Relaxed structures from a DFT study of W substituting for Co at the Σ11 (113)[1-10] symmetric tilt grain boundary in fluorite CoSi2

They can include metastable forms and reference structures, such as a clean host or a free molecule. Learned potentials proposed many of the starting structures, and made any amorphous part.

A periodic cell (Co31Si64W), relaxed in r2SCAN:
96
Lattice="10.6311 0 0 0 10.6311 0 0 0 10.6311" pbc="T T T"
Co 5.279 5.276 0.022
Co 10.596 5.275 0.028
Co 10.597 10.591 0.022
Co 2.633 2.608 0.051
Co 7.93 2.61 0.051
Co 2.631 7.941 0.051
Co 7.931 7.941 0.052
Si 6.596 1.272 1.346
Si 3.967 9.274 1.347
Si 1.276 1.288 1.362
Si 3.964 1.279 1.354
Si 9.284 1.291 1.365
Si 1.292 3.949 1.352
Si 9.27 3.947 1.351
Si 3.951 3.964 1.365
Si 6.61 3.965 1.364
Si 1.293 6.601 1.351
Si 3.949 6.587 1.365
Si 6.611 6.584 1.362
Si 9.27 6.603 1.354
Si 1.275 9.263 1.366
Si 6.597 9.277 1.351
Si 9.286 9.259 1.361
Co 5.282 2.584 2.653
Co 10.596 2.618 2.676
Co 2.621 5.275 2.678
Co 7.94 5.275 2.676
Co 10.595 7.933 2.677
Co 5.28 7.967 2.652
Co 2.658 10.59 2.652
Co 7.907 10.591 2.655
Si 1.295 1.282 3.985
Si 3.955 1.286 4.007
Si 6.607 1.288 4.01
Si 9.267 1.28 3.982
Si 3.96 3.946 3.985
Si 6.604 3.943 3.982
Si 1.276 3.962 3.988
Si 9.283 3.964 3.991
Si 1.275 6.588 3.991
Si 3.961 6.605 3.982
Si 6.602 6.607 3.984
Si 9.286 6.585 3.989
Si 1.296 9.269 3.982
Si 3.953 9.264 4.01
Si 6.609 9.262 4.006
Si 9.266 9.271 3.986
Co 2.595 2.645 5.303
Co 7.965 2.643 5.305
Co 5.282 5.276 5.315
Co 10.597 5.274 5.334
Co 2.596 7.907 5.304
Co 7.966 7.906 5.304
Co 10.595 10.591 5.317
Co 5.281 10.59 5.395
Si 3.855 1.389 6.582
Si 6.709 1.384 6.581
Si 3.945 3.971 6.649
Si 3.856 9.163 6.581
Si 6.707 9.165 6.58
Si 1.269 1.295 6.651
Si 9.29 1.296 6.656
Si 1.282 3.959 6.667
Si 6.615 3.974 6.654
Si 9.28 3.954 6.662
Si 1.285 6.592 6.662
Si 3.943 6.58 6.653
Si 6.617 6.577 6.651
Si 9.279 6.595 6.664
Si 1.267 9.255 6.653
Si 9.292 9.253 6.653
Co 5.28 2.637 7.972
Co 10.596 2.625 8
Co 2.614 5.275 8
Co 7.947 5.275 7.998
Co 5.283 7.914 7.973
Co 10.597 7.925 7.999
Co 2.604 10.59 7.971
Co 7.954 10.59 7.977
W 5.28 10.591 8.086
Si 1.264 1.289 9.315
Si 9.297 1.287 9.313
Si 3.822 1.417 9.346
Si 6.735 1.42 9.349
Si 1.291 3.949 9.339
Si 3.952 3.978 9.314
Si 6.611 3.975 9.313
Si 9.27 3.951 9.341
Si 1.288 6.602 9.341
Si 3.953 6.573 9.312
Si 6.61 6.574 9.316
Si 9.272 6.598 9.338
Si 3.821 9.134 9.349
Si 6.74 9.126 9.342
Si 1.266 9.261 9.312
Si 9.298 9.264 9.315

A periodic cell (Co31Si64W), relaxed in r2SCAN:
96
Lattice="10.6311 0 0 0 10.6311 0 0 0 10.6311" pbc="T T T"
Co 2.553 2.748 0.041
Co 8.056 2.747 0.042
Co 5.304 5.311 0.033
Co 10.621 5.31 0.018
Co 2.554 7.874 0.041
Co 8.056 7.876 0.041
Co 10.622 10.627 0.032
Si 3.99 1.312 1.218
Si 6.617 1.31 1.216
Si 3.991 9.311 1.218
Si 6.617 9.314 1.218
Si 1.309 1.342 1.353
Si 9.305 1.345 1.353
Si 1.286 4.016 1.406
Si 3.956 3.993 1.352
Si 6.652 3.996 1.354
Si 9.325 4.011 1.403
Si 1.288 6.606 1.402
Si 3.955 6.63 1.357
Si 6.655 6.625 1.351
Si 9.324 6.611 1.405
Si 1.307 9.281 1.354
Si 9.306 9.277 1.35
Co 5.305 2.615 2.599
Co 5.305 8.007 2.6
Co 2.689 10.627 2.6
Co 7.925 10.628 2.598
Co 10.622 2.645 2.713
Co 2.654 5.31 2.714
Co 7.956 5.312 2.713
Co 10.623 7.978 2.713
Si 1.342 1.303 3.986
Si 3.985 1.317 3.957
Si 6.626 1.32 3.959
Si 9.273 1.298 3.982
Si 1.328 3.971 4.023
Si 4 3.963 3.986
Si 6.614 3.958 3.984
Si 9.284 3.976 4.024
Si 1.327 6.65 4.025
Si 9.286 6.647 4.021
Si 4.001 6.657 3.983
Si 6.611 6.664 3.986
Si 1.343 9.32 3.982
Si 3.983 9.307 3.96
Si 6.629 9.303 3.953
Si 9.271 9.323 3.986
Co 2.67 2.633 5.317
Co 7.945 2.631 5.314
Co 5.308 5.31 5.339
Co 10.622 5.311 5.328
Co 2.669 7.989 5.316
Co 7.944 7.99 5.313
Co 5.308 10.627 5.297
Co 10.622 10.626 5.339
Si 3.985 1.319 6.61
Si 6.631 1.316 6.61
Si 1.326 3.975 6.639
Si 9.287 3.972 6.636
Si 1.327 6.647 6.636
Si 9.284 6.648 6.638
Si 3.986 9.304 6.608
Si 6.629 9.304 6.61
Si 1.339 1.311 6.655
Si 9.274 1.312 6.659
Si 3.991 3.963 6.656
Si 6.623 3.966 6.658
Si 3.991 6.658 6.656
Si 6.625 6.657 6.655
Si 1.338 9.311 6.658
Si 9.276 9.309 6.655
Co 5.307 2.593 8.038
Co 10.621 2.642 7.956
Co 2.659 5.311 7.955
Co 7.954 5.311 7.957
Co 5.306 8.029 8.036
Co 10.623 7.979 7.956
Co 2.709 10.627 8.036
Co 7.905 10.626 8.037
Si 3.685 1.617 9.226
Si 6.926 1.614 9.227
Si 3.686 9.006 9.228
Si 6.924 9.008 9.226
Si 1.259 1.341 9.328
Si 9.352 1.338 9.325
Si 1.286 4.013 9.277
Si 3.961 4.043 9.328
Si 6.651 4.041 9.326
Si 9.324 4.016 9.282
Si 1.285 6.607 9.282
Si 3.963 6.58 9.324
Si 6.649 6.582 9.328
Si 9.326 6.606 9.28
Si 1.26 9.283 9.326
Si 9.351 9.283 9.327
W 5.302 10.628 9.948

A periodic cell (Co59Si120W), relaxed in r2SCAN with the first 26 atoms held:
180
Lattice="9.3966 6.233 0 -5.638 6.233 0 0 0 24.167" pbc="T T T"
Si -1.751 3.025 0.036
Si 1.753 2.995 0.038
Si 3.632 9.229 0.038
Si 0.128 9.258 0.036
Si -3.774 4.719 1.103
Si 3.744 4.719 1.103
Si 0.012 4.784 1.135
Si 1.891 11.017 1.135
Si -1.89 6.442 1.382
Si 5.627 6.442 1.382
Si 0.009 0.153 1.489
Si 1.889 6.386 1.489
Si 1.903 6.186 22.574
Si 3.783 12.419 22.574
Si -1.891 6.326 22.694
Si 5.626 6.326 22.694
Co -0.003 2.228 22.853
Co 1.876 8.461 22.853
Si -3.765 4.527 23.04
Si 3.752 4.527 23.04
Si -0.001 4.692 23.037
Si 1.878 10.925 23.037
Co -3.831 6.83 24.094
Co 3.687 6.83 24.094
Co 0.06 6.886 24.142
Co 7.578 6.886 24.142
Co -1.873 4.109 2.029
Co 5.644 4.108 2.03
Co 1.87 4.045 2.053
Co 3.749 10.278 2.05
Si 1.881 1.765 2.288
Si -0.003 8.032 2.282
Si 3.762 7.999 2.282
Si 7.516 8.031 2.284
Si -0.012 3.49 3.286
Si 3.768 3.488 3.27
Si 1.868 9.721 3.285
Si 5.646 9.72 3.269
Co -1.876 7.441 3.449
Co 5.64 7.439 3.445
Co -0.003 1.212 3.482
Co 1.877 7.445 3.474
Si -1.881 5.198 4.05
Si 1.877 5.19 4.047
Si 3.756 11.424 4.041
Si 5.64 5.197 4.05
Si -3.753 6.878 4.722
Si -0.004 6.885 4.728
Si 3.763 6.876 4.716
Si 7.507 6.885 4.732
Co -3.762 4.624 5.242
Co 3.759 4.628 5.246
Co -0.003 4.634 5.257
Co 1.879 10.865 5.254
Si -0.01 2.332 5.547
Si -1.874 8.557 5.538
Si 1.883 8.558 5.542
Si 5.635 8.552 5.532
Si -1.884 4.059 6.428
Si 1.879 4.05 6.432
Si 5.634 4.057 6.429
Si 3.758 10.289 6.424
Co 1.875 1.752 6.721
Co 0.008 7.991 6.734
Co 3.759 7.977 6.718
Co 7.504 7.992 6.742
Si -3.766 5.735 7.234
Si 3.752 5.73 7.247
Si 7.523 5.737 7.245
Si 0.008 5.736 7.253
Si 0.002 1.178 7.908
Si -1.884 7.42 7.904
Si 1.881 7.416 7.95
Si 5.628 7.421 7.95
Co -1.881 5.192 8.487
Co 1.882 5.159 8.506
Co 5.628 5.177 8.492
Co 3.764 11.406 8.506
Si -1.911 2.907 8.711
Si 1.877 2.876 8.713
Si 0.012 9.119 8.709
Si 3.763 9.089 8.661
Si -3.677 4.624 9.688
Si -0.028 4.609 9.672
Si 3.772 4.567 9.677
Si 1.805 10.847 9.661
Co -0.037 2.286 9.921
Co -1.865 8.476 9.932
Co 5.598 8.549 9.997
Co 1.92 8.557 9.981
Si 0.026 0.081 10.503
Si 1.893 6.153 10.526
Si -1.916 6.201 10.567
Si 5.64 6.153 10.56
Co 3.751 10.261 10.757
Si 3.753 7.785 10.932
Si 0.034 7.866 10.879
Si 7.482 7.875 10.902
Si 1.868 1.867 11.009
Si -0.213 3.331 11.925
Si 3.964 3.285 11.937
Co -0.023 5.717 11.913
Co -3.851 5.643 11.996
Co 3.804 5.638 11.962
Co 7.587 5.668 12.024
Si 1.998 9.491 12.097
Si 5.5 9.479 12.107
W 1.867 3.83 13.111
Si 3.783 7.718 13.204
Si -0.021 7.81 13.151
Si 7.528 7.799 13.165
Si 1.869 1.313 13.272
Si -1.854 6.036 13.456
Si 5.667 6.062 13.491
Si 1.864 6.227 13.527
Si 3.718 12.322 13.564
Co -1.887 8.381 14.132
Co 1.882 8.423 14.114
Co 5.644 8.409 14.113
Co -0.006 2.174 14.156
Si -3.766 4.463 14.379
Si 1.883 10.709 14.376
Si 3.86 4.436 14.492
Si -0.081 4.422 14.55
Si 1.887 2.711 15.437
Si -1.904 2.756 15.376
Si 0.01 8.987 15.37
Si 3.767 8.992 15.374
Co 1.891 5.043 15.57
Co -1.91 5.059 15.563
Co 5.672 5.052 15.568
Co 3.756 11.266 15.571
Si -0.011 1.046 16.146
Si 1.888 7.29 16.146
Si 5.64 7.295 16.139
Si -1.869 7.288 16.151
Si 0.003 5.615 16.835
Si 7.529 5.61 16.833
Si -3.772 5.594 16.855
Si 3.77 5.602 16.851
Co 0.006 7.859 17.342
Co 3.762 7.851 17.346
Co 7.516 7.862 17.345
Co 1.879 1.619 17.364
Si 3.764 10.152 17.65
Si -1.895 3.932 17.652
Si 1.887 3.935 17.661
Si 5.643 3.929 17.651
Si -0.006 2.197 18.529
Si -1.871 8.422 18.538
Si 1.885 8.432 18.524
Si 5.64 8.422 18.536
Co -0.002 4.507 18.817
Co 1.884 10.739 18.824
Co -3.76 4.488 18.865
Co 3.763 4.489 18.857
Si -3.766 6.741 19.349
Si 3.755 6.747 19.343
Si 0.007 6.751 19.343
Si 7.524 6.751 19.341
Si 1.875 5.059 20.047
Si 5.647 5.059 20.049
Si 3.754 11.292 20.049
Si -1.872 5.059 20.05
Co 0.001 1.075 20.596
Co -1.878 7.295 20.595
Co 1.881 7.303 20.594
Co 5.641 7.293 20.598
Si -0.007 3.391 20.765
Si 3.765 3.351 20.829
Si 1.874 9.62 20.767
Si 5.643 9.581 20.831
Si 1.952 1.624 21.773
Si -0.079 7.88 21.786
Si 3.831 7.858 21.77
Si 7.438 7.88 21.788
Co 1.85 3.908 22.084
Co -1.854 3.96 22.099
Co 5.663 3.96 22.098
Co 3.729 10.141 22.086

A periodic cell (Co59Si120W), relaxed in r2SCAN with the first 26 atoms held:
180
Lattice="9.3966 6.233 0 -5.638 6.233 0 0 0 24.167" pbc="T T T"
Si -1.751 3.025 0.036
Si 1.753 2.995 0.038
Si 3.632 9.229 0.038
Si 0.128 9.258 0.036
Si -3.774 4.719 1.103
Si 3.744 4.719 1.103
Si 0.012 4.784 1.135
Si 1.891 11.017 1.135
Si -1.89 6.442 1.382
Si 5.627 6.442 1.382
Si 0.009 0.153 1.489
Si 1.889 6.386 1.489
Si 1.903 6.186 22.574
Si 3.783 12.419 22.574
Si -1.891 6.326 22.694
Si 5.626 6.326 22.694
Co -0.003 2.228 22.853
Co 1.876 8.461 22.853
Si -3.765 4.527 23.04
Si 3.752 4.527 23.04
Si -0.001 4.692 23.037
Si 1.878 10.925 23.037
Co -3.831 6.83 24.094
Co 3.687 6.83 24.094
Co 0.06 6.886 24.142
Co 7.578 6.886 24.142
Co -1.873 4.111 2.025
Co 5.644 4.112 2.028
Co 3.75 10.281 2.05
Co 1.869 4.048 2.051
Si 1.882 1.77 2.28
Si -0.001 8.034 2.277
Si 3.762 8.003 2.282
Si 7.517 8.035 2.278
Si -0.014 3.497 3.281
Si 3.767 3.498 3.267
Si 1.868 9.73 3.281
Si 5.649 9.728 3.266
Co -1.875 7.453 3.444
Co 5.644 7.45 3.444
Co -0.003 1.222 3.475
Co 1.877 7.456 3.475
Si -1.877 5.213 4.036
Si 1.875 5.204 4.035
Si 5.639 5.211 4.043
Si 3.76 11.438 4.035
Si -3.753 6.894 4.712
Si -0.007 6.905 4.73
Si 3.766 6.894 4.709
Si 7.512 6.908 4.736
Co -3.753 4.644 5.231
Co 3.756 4.646 5.235
Co -0.005 4.651 5.242
Co 1.882 10.885 5.243
Si -0.005 2.347 5.538
Si -1.876 8.574 5.531
Si 1.875 8.581 5.539
Si 5.646 8.572 5.531
Si -1.881 4.088 6.425
Si 1.874 4.079 6.41
Si 5.635 4.077 6.41
Si 3.765 10.31 6.403
Co 1.88 1.774 6.707
Co -0.004 8.02 6.742
Co 3.76 8.001 6.704
Co 7.518 8.024 6.753
Si -3.757 5.765 7.217
Si 0.003 5.766 7.222
Si 3.74 5.762 7.223
Si 7.532 5.768 7.223
Si 0.006 1.228 7.937
Si 1.879 7.45 7.926
Si -1.883 7.456 7.933
Si 5.632 7.454 7.937
Co 5.633 5.206 8.449
Co -1.874 5.228 8.48
Co 1.858 5.205 8.477
Co 3.777 11.443 8.466
Si 3.767 9.129 8.638
Si -1.875 2.94 8.717
Si 1.887 2.889 8.654
Si -0.014 9.149 8.726
Si 3.818 4.639 9.629
Si 1.826 10.888 9.601
Si -3.666 4.663 9.678
Si -0.075 4.671 9.662
Co 0.038 2.386 9.987
Co -1.923 8.518 9.989
Co 1.916 8.588 9.951
Co 5.618 8.592 9.974
Si -0.031 0.103 10.429
Si 5.659 6.24 10.475
Si 1.828 6.353 10.46
Si -1.848 6.203 10.589
Co 1.882 4.062 10.742
Co 3.772 10.29 10.736
Si 1.87 1.556 10.94
Si 3.769 7.832 10.893
Si 7.523 8.017 10.93
Si 0.009 8.229 11.064
Co 7.585 5.742 11.83
Co 3.704 5.705 11.856
Co 0.079 5.66 11.977
Si 3.513 3.25 12.07
Si 0.148 3.275 12.12
Co -3.818 5.577 12.078
Si 2.127 9.515 12.061
Si 5.529 9.462 12.108
Si 1.868 1.448 13.208
W 5.636 3.854 13.22
Si 5.66 6.222 13.231
Si 3.707 7.71 13.186
Si 7.575 7.79 13.161
Si 0.019 7.519 13.28
Si -1.903 5.982 13.46
Si 1.933 6.042 13.542
Si 3.736 12.325 13.547
Co 0.025 2.207 14.138
Co -1.888 8.323 14.134
Co 5.626 8.286 14.126
Co 1.892 8.408 14.165
Si -3.769 4.407 14.398
Si 0.008 4.457 14.426
Si 3.738 4.376 14.621
Si 1.92 10.678 14.581
Si -1.879 2.746 15.359
Si 1.884 2.721 15.391
Si -0.012 8.888 15.416
Si 3.778 8.972 15.378
Co -1.892 5.01 15.554
Co 1.914 5.028 15.598
Co 3.755 11.271 15.585
Si 0.014 1.057 16.143
Si -1.901 7.239 16.161
Si 1.894 7.264 16.163
Si 5.648 7.279 16.172
Si -3.754 5.582 16.849
Si -0.007 5.589 16.831
Si 3.79 5.58 16.891
Si 7.498 5.604 16.85
Co 3.784 7.818 17.347
Co 7.513 7.833 17.335
Co 1.879 1.604 17.363
Co 0.001 7.854 17.358
Si -1.889 3.902 17.65
Si 1.866 3.903 17.675
Si 5.624 3.89 17.691
Si 3.781 10.127 17.665
Si -0.005 2.182 18.524
Si 1.9 8.403 18.533
Si 5.648 8.427 18.545
Si -1.887 8.396 18.554
Co -0.011 4.491 18.823
Co 1.872 10.721 18.799
Co -3.757 4.48 18.865
Co 3.763 4.472 18.864
Si 0 6.731 19.347
Si -3.762 6.734 19.354
Si 3.75 6.735 19.362
Si 7.526 6.738 19.353
Si 1.871 5.05 20.047
Si 3.748 11.284 20.04
Si -1.877 5.053 20.053
Si 5.649 5.05 20.073
Co -0.004 1.064 20.596
Co -1.873 7.289 20.606
Co 1.875 7.298 20.593
Co 5.64 7.288 20.598
Si 3.766 3.34 20.838
Si -0.011 3.38 20.77
Si 1.869 9.615 20.763
Si 5.644 9.577 20.837
Si 1.949 1.62 21.77
Si -0.078 7.871 21.799
Si 3.829 7.857 21.77
Si 7.438 7.877 21.788
Co 1.851 3.904 22.082
Co -1.855 3.958 22.101
Co 5.663 3.954 22.104
Co 3.726 10.143 22.078

A periodic cell (Co59Si120W), relaxed in r2SCAN with the first 26 atoms held:
180
Lattice="9.3966 6.233 0 -5.638 6.233 0 0 0 24.167" pbc="T T T"
Si -1.751 3.025 0.036
Si 1.753 2.995 0.038
Si 3.632 9.229 0.038
Si 0.128 9.258 0.036
Si -3.774 4.719 1.103
Si 3.744 4.719 1.103
Si 0.012 4.784 1.135
Si 1.891 11.017 1.135
Si -1.89 6.442 1.382
Si 5.627 6.442 1.382
Si 0.009 0.153 1.489
Si 1.889 6.386 1.489
Si 1.903 6.186 22.574
Si 3.783 12.419 22.574
Si -1.891 6.326 22.694
Si 5.626 6.326 22.694
Co -0.003 2.228 22.853
Co 1.876 8.461 22.853
Si -3.765 4.527 23.04
Si 3.752 4.527 23.04
Si -0.001 4.692 23.037
Si 1.878 10.925 23.037
Co -3.831 6.83 24.094
Co 3.687 6.83 24.094
Co 0.06 6.886 24.142
Co 7.578 6.886 24.142
Co -1.872 4.111 2.027
Co 5.645 4.111 2.029
Co 1.87 4.048 2.052
Co 3.75 10.28 2.052
Si 1.882 1.77 2.283
Si -0.001 8.034 2.279
Si 3.764 8.002 2.283
Si 7.519 8.035 2.28
Si -0.012 3.496 3.285
Si 3.769 3.496 3.269
Si 1.868 9.729 3.284
Si 5.65 9.728 3.268
Co 5.647 7.448 3.446
Co -1.874 7.45 3.446
Co -0.002 1.22 3.478
Co 1.878 7.453 3.476
Si -1.874 5.209 4.041
Si 1.878 5.2 4.038
Si 5.643 5.207 4.046
Si 3.762 11.435 4.039
Si -3.751 6.891 4.716
Si -0.004 6.901 4.733
Si 3.768 6.888 4.708
Si 7.514 6.905 4.742
Co -3.75 4.641 5.237
Co -0.002 4.647 5.248
Co 3.761 4.641 5.24
Co 1.882 10.881 5.249
Si -0.005 2.342 5.544
Si -1.872 8.569 5.535
Si 1.879 8.576 5.542
Si 5.65 8.569 5.534
Si -1.878 4.084 6.432
Si 1.879 4.071 6.413
Si 5.639 4.071 6.424
Si 3.767 10.306 6.409
Co 1.883 1.767 6.714
Co 0.001 8.012 6.747
Co 3.768 7.993 6.703
Co 7.516 8.021 6.762
Si -3.756 5.759 7.225
Si 0.009 5.756 7.232
Si 3.752 5.753 7.23
Si 7.53 5.762 7.231
Si 0.006 1.223 7.941
Si -1.876 7.447 7.935
Si 1.887 7.434 7.922
Si 5.633 7.446 7.954
Co -1.873 5.221 8.494
Co 1.875 5.188 8.482
Co 5.637 5.198 8.474
Co 3.772 11.442 8.469
Si 3.777 9.119 8.64
Si -1.883 2.932 8.728
Si 1.889 2.878 8.662
Si -0.004 9.134 8.74
Si 3.828 4.621 9.645
Si 1.828 10.873 9.618
Si -3.669 4.655 9.676
Si -0.062 4.664 9.658
Co 1.935 8.569 9.935
Co 0.029 2.38 9.994
Co -1.909 8.501 9.995
Co 5.604 8.574 9.996
Si 1.853 6.34 10.448
Si -0.04 0.098 10.453
Si 5.667 6.22 10.516
Si -1.838 6.201 10.599
Co 3.777 10.291 10.722
Co 1.891 4.048 10.757
Si 1.87 1.553 10.93
Si 7.516 8.008 10.948
Si 3.766 7.815 10.951
Si 0.035 8.157 11.08
Co 0.105 5.692 11.945
Co 3.737 5.679 11.908
Co 7.575 5.755 11.904
Co -3.801 5.604 12.049
Si 2.164 9.491 12.037
Si 3.538 3.225 12.07
Si 0.14 3.277 12.122
Si 5.54 9.498 12.099
W 0.068 10.014 13.141
Si 1.866 1.464 13.203
Si 7.509 7.794 13.181
Si 3.505 7.749 13.277
Si -1.875 6.004 13.438
Si 5.591 6.219 13.393
Si 0.117 7.523 13.369
Si 3.746 12.353 13.545
Si 1.916 5.988 13.561
Co 0 2.188 14.141
Co -1.885 8.319 14.126
Co 5.544 8.364 14.098
Si -0.028 4.428 14.436
Si -3.761 4.455 14.357
Si 1.952 10.797 14.453
Si 3.697 4.332 14.604
Si -1.922 2.747 15.363
Si 1.866 2.72 15.393
Si -0.024 8.92 15.408
Si 3.74 8.963 15.393
Co -1.905 5.02 15.543
Co 1.864 5.044 15.588
Co 5.637 5.023 15.57
Co 3.758 11.224 15.563
Si -0.002 1.03 16.143
Si 1.883 7.271 16.128
Si 5.633 7.27 16.149
Si -1.903 7.252 16.16
Si -3.765 5.575 16.838
Si -0.033 5.577 16.837
Si 7.505 5.607 16.841
Si 3.77 5.577 16.883
Co 0.023 7.85 17.325
Co 3.746 7.834 17.335
Co 7.509 7.846 17.332
Co 1.873 1.6 17.353
Si -1.887 3.913 17.649
Si 1.869 3.904 17.668
Si 5.63 3.927 17.674
Si 3.768 10.145 17.67
Si -0.01 2.185 18.522
Si -1.874 8.404 18.534
Si 1.884 8.417 18.541
Si 5.632 8.415 18.528
Co -0.006 4.497 18.827
Co 1.88 10.734 18.823
Co -3.759 4.479 18.86
Co 3.754 4.467 18.869
Si -3.768 6.736 19.348
Si 0.008 6.739 19.334
Si 3.743 6.732 19.342
Si 7.523 6.744 19.34
Si -1.879 5.051 20.049
Si 3.752 11.287 20.047
Si 1.871 5.048 20.054
Si 5.642 5.051 20.055
Co -0.002 1.066 20.597
Co -1.871 7.287 20.591
Co 1.874 7.301 20.597
Co 5.633 7.288 20.585
Si 3.762 3.34 20.836
Si -0.007 3.382 20.768
Si 1.872 9.617 20.768
Si 5.643 9.577 20.832
Si 1.952 1.621 21.764
Si -0.08 7.875 21.791
Si 3.828 7.855 21.767
Si 7.434 7.876 21.783
Co 1.85 3.902 22.09
Co -1.855 3.956 22.101
Co 5.662 3.957 22.101
Co 3.73 10.139 22.085

A periodic cell (Co59Si120W), relaxed in r2SCAN with the first 26 atoms held:
180
Lattice="9.3966 6.233 0 -5.638 6.233 0 0 0 24.167" pbc="T T T"
Si -1.751 3.025 0.036
Si 1.753 2.995 0.038
Si 3.632 9.229 0.038
Si 0.128 9.258 0.036
Si -3.774 4.719 1.103
Si 3.744 4.719 1.103
Si 0.012 4.784 1.135
Si 1.891 11.017 1.135
Si -1.89 6.442 1.382
Si 5.627 6.442 1.382
Si 0.009 0.153 1.489
Si 1.889 6.386 1.489
Si 1.903 6.186 22.574
Si 3.783 12.419 22.574
Si -1.891 6.326 22.694
Si 5.626 6.326 22.694
Co -0.003 2.228 22.853
Co 1.876 8.461 22.853
Si -3.765 4.527 23.04
Si 3.752 4.527 23.04
Si -0.001 4.692 23.037
Si 1.878 10.925 23.037
Co -3.831 6.83 24.094
Co 3.687 6.83 24.094
Co 0.06 6.886 24.142
Co 7.578 6.886 24.142
Co -1.873 4.109 2.027
Co 5.644 4.111 2.03
Co 1.869 4.046 2.051
Co 3.749 10.279 2.052
Si 1.88 1.768 2.284
Si -0.001 8.033 2.281
Si 3.762 8.001 2.285
Si 7.515 8.033 2.28
Si -0.014 3.491 3.282
Si 3.767 3.494 3.271
Si 1.866 9.727 3.286
Si 5.648 9.724 3.269
Co -1.876 7.448 3.447
Co 5.643 7.445 3.449
Co -0.006 1.216 3.477
Co 1.877 7.451 3.479
Si -1.88 5.205 4.041
Si 1.876 5.197 4.039
Si 3.755 11.43 4.041
Si 5.638 5.204 4.051
Si -3.755 6.884 4.712
Si -0.008 6.896 4.733
Si 3.765 6.886 4.717
Si 7.51 6.897 4.74
Co -3.759 4.634 5.238
Co -0.006 4.641 5.243
Co 3.756 4.636 5.244
Co 1.878 10.876 5.256
Si -0.01 2.336 5.542
Si -1.88 8.564 5.535
Si 1.876 8.57 5.546
Si 5.646 8.561 5.541
Si -1.884 4.066 6.423
Si 1.872 4.066 6.415
Si 5.632 4.067 6.43
Si 3.761 10.3 6.419
Co 1.871 1.756 6.709
Co -0.005 8.007 6.745
Co 3.761 7.99 6.716
Co 7.518 8.004 6.763
Si -3.769 5.747 7.229
Si 3.742 5.747 7.237
Si 7.528 5.749 7.243
Si 0.003 5.751 7.225
Si -1.887 7.431 7.925
Si 1.874 7.432 7.93
Si 0.005 1.206 7.952
Si 5.632 7.435 7.952
Co -1.88 5.198 8.471
Co 1.856 5.191 8.482
Co 5.632 5.19 8.481
Co 3.767 11.425 8.498
Si -1.873 2.914 8.729
Si 1.875 2.867 8.654
Si -0.012 9.124 8.741
Si 3.771 9.106 8.655
Si 3.816 4.613 9.643
Si 1.819 10.857 9.63
Si -3.673 4.637 9.678
Si -0.082 4.645 9.66
Co 0.041 2.347 10.011
Co -1.927 8.498 9.965
Co 1.918 8.55 9.964
Co 5.626 8.566 9.993
Si -0.04 0.072 10.487
Si -1.857 6.2 10.549
Si 5.655 6.19 10.538
Si 1.825 6.33 10.491
Co 1.875 4.046 10.724
Co 3.765 10.259 10.752
Si 3.777 7.796 10.91
Si 1.881 1.549 10.975
Si 7.52 7.977 10.954
Si -0.009 8.14 11.08
Co 0.045 5.683 11.937
Co 7.555 5.685 11.949
Si 3.464 3.219 12.048
Co -3.816 5.613 12.046
Co 3.705 5.701 11.957
Si 0.134 3.29 12.117
Si 2.1 9.475 12.066
Si 5.524 9.474 12.108
W 5.554 3.766 13.134
Si 3.737 7.726 13.2
Si 7.595 7.779 13.182
Si 2.094 1.48 13.286
Si -1.883 5.922 13.438
Si -0.131 7.527 13.375
Si 1.862 6.098 13.53
Si 5.674 6.201 13.46
Si 3.781 12.334 13.549
Co 0.1 2.172 14.122
Co 1.885 8.4 14.144
Co 5.655 8.376 14.119
Si -3.762 4.43 14.395
Si -0.002 4.427 14.411
Si 3.678 4.567 14.452
Si 1.968 10.679 14.511
Si 1.921 2.719 15.401
Si -1.846 2.754 15.365
Si 0.025 8.948 15.416
Si 3.781 8.978 15.384
Co -1.881 5.051 15.54
Co 1.878 4.988 15.57
Co 5.633 5.039 15.558
Co 3.797 11.274 15.582
Si 0.014 1.053 16.145
Si -1.889 7.272 16.126
Si 1.891 7.258 16.148
Si 5.643 7.28 16.16
Si 0.002 5.58 16.831
Si 7.523 5.603 16.833
Si -3.742 5.578 16.86
Si 3.771 5.597 16.865
Co -0.02 7.848 17.319
Co 3.758 7.843 17.349
Co 7.525 7.851 17.333
Co 1.896 1.609 17.351
Si -1.885 3.92 17.648
Si 1.875 3.917 17.674
Si 5.638 3.935 17.667
Si 3.774 10.145 17.66
Si 0.007 2.189 18.522
Si 1.873 8.421 18.519
Si 5.645 8.417 18.533
Si -1.876 8.412 18.552
Co -0.002 4.499 18.826
Co 1.884 10.733 18.821
Co -3.753 4.481 18.866
Co 3.76 4.483 18.863
Si -3.759 6.737 19.345
Si 0.001 6.741 19.333
Si 3.751 6.743 19.346
Si 7.529 6.745 19.34
Si 1.874 5.056 20.048
Si 3.756 11.288 20.046
Si -1.87 5.051 20.056
Si 5.647 5.055 20.055
Co 0.008 1.07 20.592
Co -1.874 7.291 20.6
Co 1.87 7.305 20.586
Co 5.642 7.288 20.593
Si 3.764 3.346 20.834
Si -0.008 3.383 20.768
Si 1.872 9.618 20.766
Si 5.644 9.577 20.833
Si 1.953 1.624 21.771
Si -0.078 7.876 21.791
Si 3.828 7.858 21.762
Si 7.441 7.876 21.782
Co 1.85 3.907 22.085
Co -1.855 3.955 22.103
Co 5.663 3.957 22.1
Co 3.729 10.14 22.086
